Relaxed crystal structures

Zn3BeS4 (P-43m), relaxed in r2SCAN:
{"group": "P-43m", "cell": {"a": 5.26}, "sites": [["Zn", "3c", 0, 0.5, 0.5], ["Be", "1a", 0, 0, 0], ["S", "4e", 0.2355, 0.2355, 0.2355]]}

ZnBeSe2 (P-4m2), relaxed in r2SCAN:
{"group": "P-4m2", "cell": {"a": 3.813, "c": 5.469}, "sites": [["Be", "1a", 0, 0, 0], ["Zn", "1c", 0.5, 0.5, 0.5], ["Se", "2g", 0, 0.5, 0.225]]}

ZnBe2Se3 (Imm2), relaxed in r2SCAN:
{"group": "Imm2", "cell": {"a": 11.284, "b": 3.755, "c": 5.352}, "sites": [["Zn", "2a", 0, 0, 0], ["Be", "4c", 0.3306, 0, 0.0017], ["Se", "2b", 0, 0.5, 0.286], ["Se", "4c", 0.3229, 0.5, 0.237]]}

ZnBe2S3 (Imm2), relaxed in r2SCAN:
{"group": "Imm2", "cell": {"a": 10.673, "b": 3.55, "c": 5.066}, "sites": [["Zn", "2a", 0, 0, 0], ["Be", "4c", 0.3304, 0, 0.0018], ["S", "2b", 0, 0.5, 0.2894], ["S", "4c", 0.322, 0.5, 0.2361]]}

ZnBe2Se2S (Imm2), relaxed in r2SCAN:
{"group": "Imm2", "cell": {"a": 11.031, "b": 3.698, "c": 5.264}, "sites": [["Zn", "2a", 0, 0, 0], ["Be", "4c", 0.3373, 0, -0.0229], ["S", "2b", 0, 0.5, 0.2688], ["Se", "4c", 0.3243, 0.5, 0.2188]]}

ZnBe2Te3 (Imm2), relaxed in r2SCAN:
{"group": "Imm2", "cell": {"a": 12.309, "b": 4.099, "c": 5.823}, "sites": [["Zn", "2a", 0, 0, 0], ["Be", "4c", 0.3311, 0, 0.0016], ["Te", "2b", 0, 0.5, 0.2793], ["Te", "4c", 0.3248, 0.5, 0.2391]]}
